Relaxed structures from a DFT study of one Li atom on free-standing pristine graphene, at 6% biaxial tension

They can include metastable forms and reference structures, such as a clean host or a free molecule. Learned potentials proposed many of the starting structures, and made any amorphous part.

A slab (C72Li), relaxed in r2SCAN+rVV10:
73
Lattice="15.6122 0 0 -7.8061 13.5206 0 0 0 14" pbc="T T F"
C 7.805 12.027 6.15
C -6.497 12.784 6.15
C 6.494 12.784 6.15
C 1.31 0.778 6.151
C 3.908 0.774 6.161
C 6.506 0.772 6.162
C 9.104 0.772 6.161
C 11.702 0.773 6.161
C 14.3 0.777 6.151
C -0.001 1.535 6.151
C 2.612 1.53 6.162
C 5.206 1.524 6.162
C 7.805 1.524 6.162
C 10.403 1.524 6.162
C 12.998 1.53 6.162
C -0.001 3.038 6.163
C 2.605 3.03 6.163
C 5.205 3.026 6.163
C 7.805 3.025 6.162
C 10.405 3.026 6.162
C 13.005 3.03 6.163
C -1.304 3.783 6.163
C 1.301 3.783 6.163
C 3.904 3.779 6.163
C 6.504 3.777 6.162
C 9.105 3.777 6.162
C 11.705 3.779 6.163
C -1.303 5.282 6.164
C 1.301 5.282 6.164
C 3.902 5.281 6.163
C 6.504 5.278 6.162
C 9.106 5.278 6.162
C 11.708 5.28 6.163
C -2.605 6.032 6.163
C -0.001 6.032 6.164
C 2.602 6.032 6.163
C 5.203 6.03 6.162
C 7.805 6.029 6.162
C 10.407 6.03 6.162
C -2.603 7.532 6.162
C -0.001 7.533 6.163
C 2.601 7.532 6.163
C 5.201 7.53 6.162
C 7.805 7.529 6.161
C 10.408 7.53 6.161
C -3.904 8.281 6.162
C -1.302 8.284 6.163
C 1.299 8.284 6.163
C 3.901 8.281 6.162
C 6.503 8.28 6.161
C 9.106 8.28 6.161
C -3.902 9.783 6.161
C -1.301 9.785 6.162
C 1.299 9.785 6.162
C 3.899 9.783 6.161
C 6.502 9.779 6.16
C 9.108 9.779 6.16
C -5.201 10.532 6.16
C -2.602 10.536 6.161
C -0.002 10.537 6.161
C 2.599 10.536 6.161
C 5.198 10.532 6.16
C 7.805 10.524 6.16
C -5.194 12.032 6.161
C -2.6 12.038 6.161
C -0.001 12.039 6.161
C 2.598 12.038 6.161
C 5.192 12.032 6.16
C -3.898 12.789 6.161
C -1.301 12.791 6.161
C 1.298 12.791 6.161
C 3.895 12.789 6.16
Li -0.001 0.019 7.85

A slab (C72Li), relaxed in r2SCAN+rVV10:
73
Lattice="15.6122 0 0 -7.8061 13.5206 0 0 0 14" pbc="T T F"
C 2.603 2.995 6.149
C 1.291 3.753 6.149
C 1.291 0.724 6.154
C 3.904 0.729 6.165
C 6.499 0.734 6.169
C 9.097 0.735 6.172
C 11.696 0.734 6.173
C 14.289 0.729 6.17
C -0.021 1.481 6.155
C 2.602 1.481 6.152
C 5.2 1.486 6.165
C 7.798 1.487 6.17
C 10.395 1.487 6.173
C 12.993 1.485 6.171
C -0.021 2.995 6.152
C 5.201 2.991 6.164
C 7.798 2.989 6.17
C 10.396 2.989 6.172
C 12.993 2.991 6.169
C -1.323 3.747 6.166
C 3.904 3.747 6.162
C 6.498 3.742 6.168
C 9.097 3.741 6.171
C 11.695 3.742 6.171
C -1.316 5.247 6.166
C 3.898 5.247 6.164
C 6.497 5.244 6.169
C 9.097 5.243 6.172
C 11.697 5.244 6.171
C 1.291 5.255 6.162
C -2.615 5.997 6.169
C -0.012 6 6.165
C 2.594 6 6.164
C 5.197 5.996 6.168
C 7.796 5.994 6.172
C 10.397 5.995 6.173
C -2.613 7.498 6.171
C -0.011 7.499 6.168
C 2.593 7.499 6.168
C 5.195 7.498 6.171
C 7.796 7.496 6.174
C 10.398 7.496 6.174
C -3.914 8.247 6.173
C -1.313 8.249 6.17
C 1.291 8.249 6.169
C 3.894 8.249 6.171
C 6.495 8.247 6.174
C 9.097 8.247 6.175
C -3.912 9.748 6.173
C -1.311 9.749 6.171
C 1.291 9.75 6.172
C 3.893 9.749 6.174
C 6.494 9.747 6.175
C 9.097 9.747 6.175
C -5.214 10.497 6.173
C -2.612 10.499 6.172
C -0.01 10.501 6.172
C 2.592 10.5 6.173
C 5.193 10.498 6.175
C 7.795 10.497 6.175
C -5.212 11.996 6.171
C -2.609 12 6.171
C -0.009 12.002 6.172
C 2.591 12.002 6.175
C 5.191 12 6.175
C 7.794 11.996 6.173
C -6.516 12.741 6.17
C -3.909 12.749 6.169
C 6.49 12.749 6.173
C -1.309 12.753 6.171
C 1.291 12.754 6.173
C 3.89 12.753 6.175
Li 1.294 2.244 7.851
